Tetragonal ZrMoIr6 from first principles

ZrMoIr6 was modelled from ZrTaIr6 (P4/mmm; itself a constructed crystal) by replacing Ta by Mo.

How was it computed?
Our DFT code relaxed the cell in r2SCAN, with our DFT code's soft PAW datasets, plane waves to 500 eV, Gaussian smearing of 0.1 eV. A copy was also relaxed with PBEsol (our DFT code).

Computing times, on virtual CPUs of a shared AMD EPYC server
Method | k-points | One run
r2SCAN (our DFT code) | 7×7×10 | 73 s on 1 CPU
PBEsol (our DFT code) | 7×7×10 | 51 s on 1 CPU
MN15-L (VASP) | 7×7×10 | not given
r2SCAN+SOC (VASP) | 7×7×10 | not given
HSE06 (our DFT code) | 6×6×8 | 64 s on 6 CPUs
PBEsol+DMFT (w2dynamics) | 10×8×8 | not given
One run is the wall time to compute the 8-atom cell from scratch, at fixed geometry with those k-points, plus any analysis of its bands, orbitals and charges, which differs between methods. DMFT's k-points and times are for primitive cells, which can have fewer atoms, and one run covers its bands and all the iterations of its loop.

The resistivity is only the part that phonons cause in a perfect, ordered crystal, by the Boltzmann equation with harmonic phonons and no thermal expansion. In tests, half of 74 compounds measured 1.1 to 2 times r2SCAN's value, or 1.2 to 2.1 times PBEsol's, in part from their defects. A quarter measured more, carbides often several times as much, and a few about a third less than was computed. Spin-orbit coupling is left out, and can matter with Ir: in tests with Ta, W, Re, Ir and Pt, leaving it out put the resistivity 4 to 36% low. The mean over directions is the inverse of the mean conductivity, and is near a polycrystal's value.

Where are the atoms?
The crystal is tetragonal (P4/mmm). Its primitive cell in JSON:
{"lattice_angstrom": [[5.5399, 0.0, 0.0], [0.0, 5.5399, 0.0], [0.0, 0.0, 3.8956]], "species": ["Zr", "Mo", "Ir", "Ir", "Ir", "Ir", "Ir", "Ir"], "fractional": [[0.0, 0.0, 0.0], [0.5, 0.5, 0.0], [0.0, 0.5, 0.0], [0.5, 0.0, 0.0], [0.2584, 0.2584, 0.5], [0.7416, 0.7416, 0.5], [0.7416, 0.2584, 0.5], [0.2584, 0.7416, 0.5]]}

What is known of its stability?
At 0 K, r2SCAN finds no imaginary vibration in a supercell of 96 atoms.

What does the calculation predict?
Method | Formation energy (eV/atom) | Volume per atom (Å³) | Resistivity from phonons at 300 K (mean over directions), in μΩ cm | Bulk modulus (GPa)
r2SCAN | −0.582 | 14.94 | 9.7 | n/a
PBEsol | −0.542 | 14.73 | 9.5 | 330

It has no band gap in r2SCAN, and the states at the Fermi level are mainly Ir d. It has none in HSE06 either. Dynamical mean-field theory (PBEsol+DMFT in w2dynamics; U = 3.2 eV and J = 0.53 eV on Mo d) describes the paramagnet at 600 K. Such results depend on U and J. The paramagnet is a Fermi liquid. It has a mass enhancement of 1.0 and no large unscreened d moment.